Relaxed surfaces of TiO2 (Pbcn)

Miller indices refer to the conventional cell with roughly a = 4.6 Å, b = 11.2 Å, c = 4.9 Å. A slab's termination, or an adsorbate's site, needn't be the most stable one. Unless it was free, the lattice is the bulk crystal's, which may come from another functional.

A (010) slab (16 O and 8 Ti atoms), relaxed in r2SCAN:
24
Lattice="4.4372 0 0 0 4.8283 0 0 0 24.8463" pbc="T T F"
O 1.109 2.612 7.316
O 3.328 4.631 7.316
Ti 2.219 1.207 7.884
Ti 0 3.621 8.396
O 1.038 0.329 8.9
O 3.399 2.085 8.9
O 1.093 2.794 10.179
O 3.345 4.449 10.179
Ti 0 1.207 10.51
Ti 2.219 3.621 11.384
O 1.032 0.354 11.744
O 3.405 2.06 11.744
O 1.187 2.769 13.102
O 3.251 4.474 13.102
Ti 0 1.207 13.462
Ti 2.219 3.621 14.336
O 1.126 0.379 14.667
O 3.311 2.035 14.667
O 1.181 2.744 15.947
O 3.256 4.499 15.947
Ti 2.219 1.207 16.45
Ti 0 3.621 16.963
O 1.11 0.198 17.53
O 3.328 2.217 17.53

A (051) slab (80 O and 40 Ti atoms), relaxed in r2SCAN:
120
Lattice="4.4372 0 0 0 26.7485 0 0 0 26.2572" pbc="T T F"
O 3.138 0.651 7.435
O 3.778 24.464 7.517
O 3.151 21.735 7.942
O 3.462 18.911 8.318
Ti 4.062 26.05 8.298
O 1.117 3.253 8.517
O 2.766 13.302 8.469
O 3.516 16.143 8.453
Ti 2.16 1.739 8.575
Ti 4.193 23.048 8.692
O 3.484 10.578 8.907
Ti 2.513 20.342 8.934
O 0.951 0.485 9.052
O 3.232 7.754 9.265
Ti 2.474 14.913 9.267
O 1.098 24.559 9.29
O 3.321 5.006 9.393
Ti 4.261 17.593 9.355
Ti 2.426 11.895 9.624
O 0.926 21.79 9.59
O 3.434 2.121 9.801
O 1.223 19.024 9.79
Ti 4.163 9.201 9.901
Ti 0.065 3.774 9.951
O 1.226 16.206 10.011
O 3.271 26.099 9.953
Ti 2.469 6.416 10.277
O 1.045 13.382 10.258
O 3.389 23.282 10.302
O 1.27 10.598 10.539
O 3.254 20.477 10.574
O 1.029 7.839 10.74
Ti 2.06 24.74 10.746
Ti 0.027 0.743 10.902
O 3.275 14.882 10.934
O 3.27 17.664 10.854
O 1.078 5.031 10.978
O 1.155 2.217 11.224
O 3.221 12.096 11.259
Ti 0.158 21.925 11.329
Ti 2.056 19.114 11.449
O 3.413 9.298 11.532
Ti 0.087 13.562 11.709
O 1.009 26.116 11.669
O 3.421 6.474 11.795
Ti 2.055 16.217 11.784
O 3.414 3.696 11.928
O 1.242 23.382 11.915
O 1.167 20.599 12.214
Ti 2.06 10.739 12.258
O 3.426 0.902 12.383
Ti 0.209 7.9 12.389
O 1.091 17.768 12.387
O 1.13 14.928 12.637
O 3.31 24.894 12.647
Ti 2.278 2.481 12.719
Ti 0.15 4.98 12.697
O 0.966 12.192 12.862
O 3.351 22.055 12.907
O 3.28 19.219 13.091
O 1.062 9.407 13.166
O 1.132 6.572 13.35
O 3.185 16.434 13.395
Ti 0.059 26.146 13.538
O 1.091 3.732 13.61
O 3.349 13.698 13.62
Ti 2.369 23.647 13.56
O 1.208 0.976 13.874
O 3.309 10.859 13.87
Ti 2.427 20.727 13.868
O 3.386 8.027 14.043
Ti 4.279 17.888 13.999
O 3.461 5.244 14.342
O 1.195 24.931 14.329
Ti 4.273 12.409 14.473
Ti 2.306 15.064 14.548
O 1.202 22.152 14.462
O 3.228 2.511 14.588
O 1.194 19.328 14.726
Ti 4.274 9.512 14.809
Ti 2.376 6.701 14.928
O 1.002 16.53 14.998
O 3.374 26.409 15.033
O 1.057 13.744 15.323
O 3.297 23.596 15.279
Ti 2.246 1.135 15.355
O 1.052 10.962 15.403
Ti 4.279 3.886 15.511
O 3.247 20.787 15.517
O 1.035 8.149 15.683
O 3.489 18.028 15.718
O 1.171 5.345 15.955
O 3.264 15.244 15.999
Ti 0.25 22.21 15.98
O 3.445 12.42 16.247
O 1.052 2.528 16.304
Ti 2.284 24.853 16.306
Ti 1.944 19.425 16.356
O 3.442 9.602 16.467
O 1.216 26.505 16.456
Ti 0.207 16.731 16.633
O 3.145 6.836 16.667
Ti 2.042 11.033 16.902
O 1.102 23.62 16.864
O 3.317 4.067 16.967
Ti 0.255 13.713 16.99
O 1.014 20.873 16.992
O 3.17 1.393 17.206
Ti 0.294 8.285 17.323
O 1.266 18.049 17.35
Ti 1.975 5.578 17.565
Ti 4.379 0.139 17.682
O 3.335 25.374 17.74
O 1.297 12.484 17.804
O 0.547 15.324 17.788
O 1.243 9.716 17.939
Ti 1.843 2.577 17.959
O 0.932 6.892 18.315
O 1.559 4.162 18.74
O 0.919 1.227 18.822
